Relaxed surfaces of TaHf3Fe8 (P3m1)

Miller indices refer to the conventional cell with roughly a = 4.9 Å, c = 8.0 Å. A slab's termination, or an adsorbate's site, needn't be the most stable one. Unless it was free, the lattice is the bulk crystal's, which may come from another functional.

A (10-10) slab (24 Fe, 9 Hf and 3 Ta atoms, net moment 48.4 μB), relaxed in r2SCAN with the first 12 atoms held:
36
Lattice="4.9491 0 0 0 8.0766 0 0 0 26.4515" pbc="T T F"
Hf 2.475 4.536 11.797
Fe 0 6.078 11.786
Hf 2.475 7.601 11.797
Fe 1.247 2.002 12.506
Fe 3.702 2.002 12.506
Fe 0 0.004 13.226
Fe 0 4.039 13.226
Fe 1.247 6.078 13.946
Fe 3.702 6.078 13.946
Ta 2.475 0.486 14.655
Fe 0 2.002 14.665
Hf 2.475 3.516 14.655
Hf 0 4.532 7.537
Fe 2.475 6.07 7.506
Hf 0 7.609 7.558
Fe 1.191 2.006 8.293
Fe 3.758 2.006 8.293
Fe 2.475 0.005 8.926
Fe 2.475 4.033 8.915
Fe 1.213 6.07 9.645
Fe 3.736 6.07 9.645
Ta 0 0.475 10.376
Fe 2.475 2.001 10.392
Hf 0 3.526 10.376
Hf 0 7.59 16.034
Hf 0 4.527 16.1
Fe 2.475 6.07 16.082
Fe 1.223 2.013 16.791
Fe 3.726 2.013 16.791
Fe 2.475 8.07 17.542
Fe 2.475 4.036 17.557
Fe 1.192 6.087 18.217
Fe 3.757 6.087 18.217
Ta 0 0.544 18.725
Hf 0 3.501 18.935
Fe 2.475 1.924 19.005

A (0001) slab (16 Fe, 6 Hf and 2 Ta atoms, net moment 32.3 μB), relaxed in r2SCAN with the first 8 atoms held:
24
Lattice="4.9491 0 0 -2.4745 4.286 0 0 0 29.6386" pbc="T T F"
Fe 0 0 12.064
Ta 0 2.857 12.546
Fe 1.247 0.72 14.062
Fe 3.702 0.72 14.062
Fe 2.475 2.847 14.062
Hf 0 2.857 15.577
Fe 0 0 16.099
Hf 2.475 1.429 16.597
Hf 0 2.857 7.63
Fe 0 0 7.999
Hf 2.475 1.429 8.611
Fe 0 1.437 10.051
Fe -1.23 3.568 10.051
Fe 1.23 3.568 10.051
Hf 2.475 1.429 11.609
Fe 0 1.442 18.141
Fe -1.226 3.565 18.141
Fe 1.226 3.565 18.141
Hf 2.475 1.429 19.646
Fe 0 0 20.145
Ta 0 2.857 20.713
Fe 1.25 0.722 22.058
Fe 3.699 0.722 22.058
Fe 2.475 2.842 22.058

A (10-11) slab (24 Fe, 9 Hf and 3 Ta atoms, net moment 49.2 μB), relaxed in r2SCAN with the first 12 atoms held:
36
Lattice="4.9491 0 0 2.4745 9.1434 0 0 0 25.7833" pbc="T T F"
Fe 1.228 3.022 11.286
Fe 3.722 3.022 11.286
Fe 2.475 5.129 11.589
Fe 3.721 7.231 11.89
Fe 6.177 7.231 11.89
Hf 2.475 0.659 12.451
Ta 4.949 4.884 13.077
Fe 4.949 2.025 13.164
Fe 2.475 8.693 13.48
Fe 2.475 6.219 13.797
Hf 2.475 3.366 13.888
Hf 4.949 7.562 14.497
Fe 3.748 5.078 7.626
Fe 6.15 5.078 7.626
Fe 4.949 7.135 7.863
Fe 1.208 0.103 8.195
Fe 3.741 0.103 8.195
Hf 4.949 2.688 8.616
Ta 2.475 6.927 9.215
Fe 2.475 4.046 9.365
Fe 2.475 1.581 9.681
Fe 4.949 8.232 10.029
Hf 4.949 5.383 10.136
Hf 4.949 0.449 10.711
Fe 1.241 0.995 15.087
Fe 3.708 0.995 15.087
Fe 4.949 3.123 15.36
Fe 3.699 5.231 15.682
Fe 6.2 5.231 15.682
Hf 2.475 7.785 16.24
Ta 2.475 2.822 16.736
Fe 2.475 0.062 16.985
Fe 4.949 6.656 17.258
Hf 4.949 1.413 17.595
Fe 4.949 4.119 17.56
Hf 2.475 5.394 18.122

A (01-11) slab (24 Fe, 9 Hf and 3 Ta atoms, net moment 49.1 μB), relaxed in r2SCAN with the first 12 atoms held:
36
Lattice="4.9491 0 0 -2.4745 9.1434 0 0 0 25.7052" pbc="T T F"
Hf 0 5.785 11.286
Fe 0 8.712 11.337
Fe 2.475 2.013 11.67
Fe 2.475 4.452 12.006
Hf 2.475 7.356 12.07
Ta 0 3.108 12.707
Fe 1.228 0.581 13.245
Fe 3.722 0.581 13.245
Fe 0 7.586 13.565
Fe -1.247 5.449 13.884
Fe 1.247 5.449 13.884
Hf 2.475 2.928 14.419
Hf 2.475 3.706 7.635
Fe 2.475 6.55 7.623
Fe 0 0.024 7.902
Fe 0 2.436 8.253
Hf 0 5.389 8.31
Ta 2.475 1.04 8.992
Fe -1.226 7.73 9.433
Fe 1.226 7.73 9.433
Fe 2.475 5.575 9.781
Fe 1.226 3.443 10.103
Fe 3.723 3.443 10.103
Hf 0 0.911 10.661
Fe 0 1.553 15.147
Hf 2.475 7.837 15.072
Fe 0 4.022 15.409
Fe 0 6.485 15.771
Hf 2.475 0.277 16.012
Ta 2.475 5.129 16.397
Fe 1.233 2.679 16.98
Fe 3.716 2.679 16.98
Fe 0 0.432 17.381
Fe -1.279 7.361 17.598
Fe 1.279 7.361 17.598
Hf 0 4.946 18.018

A (10-13) slab (40 Fe, 15 Hf and 5 Ta atoms, net moment 79.8 μB), relaxed in r2SCAN with the first 19 atoms held:
60
Lattice="4.9491 0 0 2.4745 15.1843 0 0 0 26.2165" pbc="T T F"
Fe 3.702 13.229 11.088
Fe 6.196 13.229 11.088
Hf 2.475 0.661 11.234
Fe 4.949 4.452 11.877
Fe 2.475 7.928 12.06
Fe 4.949 11.401 12.237
Hf 2.475 15.178 12.858
Fe 1.247 2.623 13.026
Fe 3.702 2.623 13.026
Hf 2.475 5.253 13.173
Ta 4.949 6.974 13.227
Fe 4.949 13.703 13.197
Fe 3.721 9.6 13.368
Fe 6.177 9.6 13.368
Hf 2.475 12.215 13.514
Fe 2.475 0.823 14.157
Fe 4.949 4.298 14.339
Fe 2.475 7.771 14.517
Hf 4.949 11.548 15.137
Fe 2.475 15.041 7.601
Fe 2.475 3.49 7.772
Hf 4.949 7.285 8.344
Fe 2.475 5.722 8.624
Fe 3.714 9.857 8.581
Fe 6.185 9.857 8.581
Hf 2.475 12.481 8.621
Fe 1.257 1.645 8.835
Fe 3.692 1.645 8.835
Ta 4.949 14.277 8.805
Hf 4.949 4.259 8.934
Fe 2.475 8.057 9.591
Fe 4.949 11.612 9.678
Fe 2.475 15.02 9.98
Hf 2.475 3.622 10.581
Fe 1.221 6.249 10.718
Fe 3.728 6.249 10.718
Fe 4.949 2.152 10.919
Hf 4.949 8.899 10.909
Ta 2.475 10.63 10.953
Fe 3.71 14.168 15.305
Fe 6.188 14.168 15.305
Hf 4.949 1.656 15.399
Ta 2.475 3.345 15.496
Fe 2.475 10.087 15.486
Fe 1.254 5.968 15.672
Fe 3.696 5.968 15.672
Hf 4.949 8.574 15.77
Fe 2.475 12.394 16.52
Fe 2.475 0.618 16.705
Fe 4.949 4.164 16.808
Hf 2.475 7.947 17.434
Fe 3.747 10.539 17.527
Fe 6.151 10.539 17.527
Ta 2.475 14.917 17.531
Hf 4.949 13.153 17.712
Fe 1.255 2.352 17.809
Fe 3.694 2.352 17.809
Fe 4.949 6.485 17.756
Hf 2.475 4.899 18.034
Fe 4.949 8.734 18.597

A (10-12) slab (32 Fe, 12 Hf and 4 Ta atoms, net moment 63 μB), relaxed in r2SCAN with the first 18 atoms held:
48
Lattice="4.9491 0 0 0 11.7776 0 0 0 26.4765" pbc="T T F"
Hf 0 6.57 11.148
Fe 2.475 2.744 11.27
Fe 2.475 5.189 11.766
Fe 0 11.08 11.768
Fe 2.475 7.635 12.262
Hf 0 3.791 12.365
Fe 1.247 1.196 12.728
Fe 3.702 1.196 12.728
Ta 2.475 10.37 13.098
Hf 0 8.671 13.378
Fe 1.228 6.063 13.743
Fe 3.722 6.063 13.743
Hf 2.475 3.45 14.087
Fe 0 11.402 14.209
Fe 0 2.069 14.705
Fe 2.475 7.961 14.707
Fe 0 4.515 15.201
Hf 2.475 0.671 15.304
Hf 0 3.125 7.693
Fe 1.232 0.568 7.984
Fe 3.717 0.568 7.984
Hf 2.475 9.75 8.242
Fe 0 5.897 8.37
Fe 2.475 2.436 8.84
Fe 0 8.279 8.833
Fe 0 10.743 9.322
Hf 2.475 6.874 9.392
Fe 1.229 4.328 9.785
Fe 3.72 4.328 9.785
Ta 0 1.717 10.206
Hf 2.475 0.022 10.459
Fe 1.255 9.175 10.776
Fe 3.694 9.175 10.776
Fe 1.219 9.859 15.692
Fe 3.73 9.859 15.692
Ta 0 7.246 16.012
Hf 2.475 5.564 16.242
Fe 1.244 2.926 16.679
Fe 3.705 2.926 16.679
Hf 0 0.383 17.079
Fe 2.475 8.29 17.159
Fe 2.475 10.752 17.634
Fe 0 4.814 17.654
Fe 2.475 1.365 18.131
Hf 0 9.255 18.203
Fe 1.217 6.69 18.481
Fe 3.733 6.69 18.481
Ta 2.475 4.048 18.616

A (01-13) slab (40 Fe, 15 Hf and 5 Ta atoms, net moment 80.2 μB), relaxed in r2SCAN with the first 20 atoms held:
60
Lattice="4.9491 0 0 -2.4745 15.1843 0 0 0 26.1864" pbc="T T F"
Hf 0 6.71 10.982
Fe 1.228 4.085 11.122
Fe 3.721 4.085 11.122
Ta 2.475 1.468 11.269
Fe 2.475 12.902 11.847
Fe 0 9.407 12.06
Fe 2.475 5.913 12.271
Hf 0 2.167 12.843
Fe -1.228 14.731 12.996
Fe 1.228 14.731 12.996
Fe 2.475 3.632 13.197
Hf 0 12.091 13.158
Hf 2.475 10.339 13.262
Fe -1.247 7.714 13.402
Fe 1.247 7.714 13.402
Ta 0 5.097 13.549
Fe 2.475 1.347 14.127
Fe 2.475 13.037 14.339
Fe 0 9.543 14.55
Hf 2.475 5.796 15.123
Fe 0 2.182 7.604
Fe 0 13.797 7.81
Hf 2.475 10.123 8.334
Fe 1.249 7.491 8.534
Fe 3.7 7.491 8.534
Hf 0 4.821 8.65
Fe 0 11.623 8.62
Hf 2.475 2.987 8.73
Fe 1.25 0.439 8.877
Fe 3.699 0.439 8.877
Ta 2.475 13.057 9.041
Fe 0 9.295 9.56
Fe 2.475 5.741 9.705
Fe 0 2.283 10.003
Hf 0 13.724 10.591
Fe -1.253 11.1 10.699
Fe 1.253 11.1 10.699
Fe 0 0.007 10.925
Hf 2.475 8.458 10.885
Fe 1.233 3.174 15.316
Fe 3.716 3.174 15.316
Hf 0 0.547 15.42
Fe 0 7.235 15.478
Hf 0 14.013 15.482
Fe -1.228 11.33 15.684
Fe 1.228 11.33 15.684
Ta 2.475 8.739 15.805
Fe 0 4.946 16.51
Fe 2.475 1.51 16.707
Fe 2.475 13.143 16.829
Hf 0 9.36 17.439
Fe 1.271 6.811 17.499
Fe 3.678 6.811 17.499
Hf 2.475 4.246 17.67
Hf 0 2.37 17.752
Fe 2.475 10.848 17.789
Ta 0 12.341 17.839
Fe -1.237 14.917 17.868
Fe 1.237 14.917 17.868
Fe 2.475 8.581 18.566

A (20-21) slab (40 Fe, 15 Hf and 5 Ta atoms, net moment 82.3 μB), relaxed in r2SCAN with the first 20 atoms held:
60
Lattice="4.9491 0 0 2.4745 16.7122 0 0 0 24.8893" pbc="T T F"
Fe 4.949 15.617 10.608
Fe 2.475 5.145 10.774
Hf 2.475 10.839 10.818
Fe 3.702 13.496 10.79
Fe 6.196 13.496 10.79
Hf 4.949 6.614 11.175
Fe 2.475 2.805 11.643
Ta 2.475 15.716 12.112
Fe 2.475 0.466 12.512
Fe 3.721 8.827 12.496
Fe 6.177 8.827 12.496
Hf 4.949 11.458 12.461
Fe 2.475 6.711 12.679
Fe 2.475 12.951 12.845
Hf 4.949 1.933 12.89
Fe 1.228 4.591 12.861
Fe 3.722 4.591 12.861
Hf 4.949 14.42 13.247
Fe 2.475 10.611 13.714
Ta 4.949 6.81 14.184
Fe 4.949 3.905 7.606
Ta 2.475 0.166 8.265
Hf 2.475 12.552 8.339
Fe 4.949 1.58 8.352
Fe 3.679 9.956 8.445
Fe 6.22 9.956 8.445
Fe 4.949 7.796 8.525
Hf 2.475 3.098 8.72
Fe 4.949 14.138 8.66
Fe 1.201 5.674 8.794
Fe 3.748 5.674 8.794
Hf 2.475 15.528 9.139
Fe 4.949 11.759 9.537
Ta 2.475 7.882 9.917
Fe 1.224 1.041 10.444
Fe 3.725 1.041 10.444
Hf 4.949 3.651 10.413
Fe 4.949 9.366 10.433
Hf 2.475 2.539 14.529
Fe 2.475 8.285 14.576
Fe 3.733 16.635 14.572
Fe 6.166 16.635 14.572
Fe 2.475 14.519 14.74
Fe 4.949 4.038 14.928
Hf 4.949 9.78 14.947
Fe 3.712 12.385 14.942
Fe 6.186 12.385 14.942
Hf 2.475 5.51 15.407
Fe 4.949 1.643 15.815
Ta 4.949 14.582 16.136
Fe 1.211 7.784 16.527
Fe 3.738 7.784 16.527
Hf 2.475 10.367 16.593
Fe 2.475 15.983 16.661
Fe 4.949 5.635 16.771
Fe 1.263 3.399 16.943
Fe 3.686 3.399 16.943
Hf 2.475 0.771 16.991
Fe 4.949 11.914 16.968
Hf 2.475 13.352 17.283

A (11-20) slab (40 Fe, 15 Hf and 5 Ta atoms, net moment 80.1 μB), relaxed in r2SCAN with the first 24 atoms held:
60
Lattice="8.0766 0 0 0 8.5721 0 0 0 26.1452" pbc="T T F"
Fe 6.078 0.72 11.222
Fe 2.002 3.566 11.202
Fe 6.078 5.006 11.202
Fe 2.002 7.852 11.221
Ta 0.486 1.429 12.449
Hf 3.516 1.429 12.449
Fe 6.078 2.846 12.449
Fe 0.004 4.286 12.449
Fe 4.039 4.286 12.449
Fe 2.002 5.726 12.449
Hf 4.536 7.143 12.449
Hf 7.601 7.143 12.449
Fe 6.078 0.72 13.677
Fe 2.002 3.566 13.696
Fe 6.078 5.006 13.696
Fe 2.002 7.852 13.677
Fe 0.004 0 14.924
Fe 4.039 0 14.924
Fe 2.002 1.44 14.924
Hf 4.536 2.857 14.924
Hf 7.601 2.857 14.924
Ta 0.486 5.715 14.924
Hf 3.516 5.715 14.924
Fe 6.078 7.132 14.924
Hf 3.496 1.468 7.539
Hf 7.652 7.102 7.549
Fe 6.081 2.791 7.553
Fe 0.006 4.242 7.587
Fe 4.06 4.278 7.606
Hf 4.497 7.102 7.563
Fe 1.988 5.683 7.686
Ta 0.474 1.408 7.775
Fe 6.068 0.685 8.622
Fe 2.012 7.882 8.624
Fe 2.011 3.509 8.743
Fe 6.078 5.031 8.716
Fe 6.076 7.142 9.944
Fe 4.037 8.571 9.937
Fe 2.012 1.42 10.002
Hf 4.537 2.852 9.981
Hf 7.582 2.894 10.034
Ta 0.494 5.726 9.997
Hf 3.515 5.712 10.001
Fe 0.005 8.563 9.971
Fe 2.012 3.58 16.141
Fe 6.068 0.694 16.203
Fe 6.054 5.004 16.156
Fe 2.021 7.85 16.2
Ta 0.496 1.44 17.304
Hf 3.586 1.473 17.426
Fe 6.092 2.828 17.382
Fe 4.022 4.277 17.414
Fe 8.069 4.263 17.391
Fe 2.005 5.727 17.387
Hf 4.504 7.104 17.435
Hf 7.614 7.085 17.394
Fe 6.276 0.644 18.561
Fe 1.926 3.387 18.561
Fe 6.049 4.994 18.572
Fe 1.899 8.151 18.554

A (11-22) slab (40 Fe, 15 Hf and 5 Ta atoms, net moment 80.7 μB), relaxed in r2SCAN with the first 22 atoms held:
60
Lattice="8.5721 0 0 0 9.4723 0 0 0 24.764" pbc="T T F"
Fe 0 0.858 10.674
Fe 3.566 3.238 10.693
Fe 7.852 3.248 10.676
Fe 4.286 5.597 10.676
Fe 0.72 7.942 10.673
Fe 5.006 7.952 10.657
Hf 5.715 1.282 10.934
Ta 7.143 6.008 10.928
Fe 1.44 2.596 11.74
Fe 2.847 7.3 11.72
Hf 5.715 3.895 12.535
Hf 7.143 8.592 12.511
Fe 7.852 1.945 12.803
Fe 3.566 1.955 12.786
Fe 0 4.304 12.786
Fe 5.006 6.649 12.783
Fe 0.72 6.659 12.767
Fe 4.286 9.038 12.784
Ta 2.857 4.715 13.038
Hf 1.429 9.462 13.044
Fe 5.726 1.304 13.849
Fe 7.133 6.008 13.83
Fe 2.873 0.313 7.638
Fe 1.477 5.277 7.643
Hf 7.108 1.734 8.333
Hf 5.725 6.489 8.356
Fe 4.295 2.094 8.596
Fe 7.9 4.526 8.596
Fe 3.567 4.616 8.596
Fe 8.565 6.853 8.609
Fe 4.96 9.215 8.589
Fe 0.736 9.298 8.595
Hf 1.487 2.617 8.778
Ta 2.819 7.342 8.906
Fe 5.732 3.888 9.616
Fe 7.132 8.591 9.616
Hf 2.848 0.452 10.433
Hf 1.423 5.18 10.452
Hf 1.412 2.61 14.585
Hf 2.854 7.296 14.608
Fe 3.573 0.654 14.922
Fe 7.84 0.658 14.895
Fe 4.297 3.019 14.885
Fe 0.721 5.367 14.916
Fe 5.018 5.376 14.874
Fe 8.57 7.728 14.918
Ta 7.135 3.409 15.101
Hf 5.721 8.159 15.138
Fe 2.845 4.72 15.975
Fe 1.444 9.466 15.989
Hf 5.759 1.303 16.725
Hf 7.128 5.942 16.703
Fe 0.029 1.738 16.927
Fe 5.006 4.018 16.933
Fe 4.269 6.469 16.928
Ta 2.854 2.115 17.006
Fe 0.737 4.083 16.963
Fe 7.831 8.769 16.956
Fe 3.569 8.876 16.999
Hf 1.467 6.844 17.216

A (01-12) slab (32 Fe, 12 Hf and 4 Ta atoms, net moment 63.2 μB), relaxed in r2SCAN with the first 18 atoms held:
48
Lattice="4.9491 0 0 0 11.7776 0 0 0 26.5194" pbc="T T F"
Hf 0 1.754 11.148
Fe 2.475 5.54 11.312
Fe 2.475 3.122 11.778
Fe 0 9.009 11.781
Fe 2.475 0.701 12.249
Ta 0 4.492 12.408
Fe 1.247 7.088 12.77
Fe 3.702 7.088 12.77
Hf 2.475 9.69 13.141
Hf 0 11.43 13.378
Fe 1.228 2.273 13.73
Fe 3.722 2.273 13.73
Hf 2.475 4.873 14.087
Fe 0 8.659 14.251
Fe 2.475 0.351 14.72
Fe 0 6.242 14.718
Fe 0 3.82 15.188
Ta 2.475 7.612 15.347
Hf 0 5.122 7.684
Fe 1.237 7.748 7.96
Fe 3.712 7.748 7.96
Hf 2.475 10.408 8.26
Fe 0 2.398 8.396
Fe 0 0.056 8.835
Fe 2.475 5.861 8.842
Fe 0 9.365 9.304
Ta 2.475 1.417 9.508
Fe 1.239 3.95 9.794
Fe 3.71 3.95 9.794
Hf 0 6.558 10.239
Hf 2.475 8.302 10.447
Fe 1.254 10.933 10.767
Fe 3.695 10.933 10.767
Fe 1.225 10.193 15.713
Fe 3.724 10.193 15.713
Hf 0 1.084 16.027
Hf 2.475 2.782 16.274
Fe 1.245 5.391 16.69
Fe 3.704 5.391 16.69
Hf 0 7.906 17.085
Fe 2.475 11.764 17.188
Fe 0 3.475 17.67
Fe 2.475 9.324 17.685
Ta 0 10.779 18.025
Fe 2.475 6.946 18.089
Fe 1.244 1.569 18.542
Fe 3.705 1.569 18.542
Hf 2.475 4.191 18.831

A (11-21) slab (40 Fe, 15 Hf and 5 Ta atoms, net moment 79.8 μB), relaxed in r2SCAN with the first 24 atoms held:
60
Lattice="8.5721 0 0 4.286 8.4472 0 0 0 26.3984" pbc="T T F"
Fe 3.566 4.002 11.06
Fe 7.852 3.996 11.078
Fe 7.133 8.186 11.058
Hf 7.143 1.187 11.502
Fe 4.286 1.687 11.655
Hf 1.429 2.163 11.8
Fe 5.006 7.827 12.232
Fe 9.292 7.821 12.25
Fe 5.726 3.636 12.252
Hf 10.001 5.093 12.698
Fe 4.286 5.552 12.839
Ta 7.143 6.012 12.98
Fe 3.566 3.271 13.444
Fe 7.852 3.277 13.426
Fe 11.419 7.462 13.424
Hf 2.857 0.463 13.868
Fe 8.572 0.962 14.021
Hf 5.715 1.438 14.166
Fe 10.012 2.912 14.618
Fe 5.006 7.096 14.616
Fe 9.292 7.102 14.598
Hf 5.715 4.368 15.064
Fe 8.572 4.827 15.205
Ta 2.857 5.287 15.346
Fe 4.764 0.608 7.584
Fe 0.832 0.721 7.586
Fe 5.75 5.198 7.624
Hf 10.027 6.491 8.009
Fe 4.306 6.977 8.195
Ta 7.119 7.477 8.447
Fe 7.122 0.418 8.721
Fe 3.636 4.742 8.747
Fe 7.845 4.799 8.726
Hf 2.813 2.011 9.102
Fe 8.572 2.407 9.269
Hf 5.77 2.882 9.331
Fe 0.708 0.122 9.926
Fe 5.009 0.113 9.857
Fe 10.018 4.39 9.864
Hf 5.698 5.792 10.389
Fe 8.579 6.278 10.488
Ta 11.411 6.735 10.641
Fe 7.863 2.535 15.814
Fe 3.56 2.558 15.812
Fe 7.142 6.738 15.776
Hf 11.429 8.175 16.197
Fe 4.3 0.219 16.389
Hf 1.432 0.71 16.518
Fe 5.725 2.18 16.995
Fe 5.022 6.377 16.991
Fe 9.263 6.347 17.063
Hf 10.067 3.667 17.467
Ta 7.188 4.444 17.505
Fe 4.306 4.096 17.605
Fe 11.434 6.07 18.058
Fe 3.525 1.667 18.161
Fe 7.882 1.871 18.151
Hf 7.204 7.343 18.458
Fe 4.265 8.034 18.59
Hf 5.766 0.107 18.8
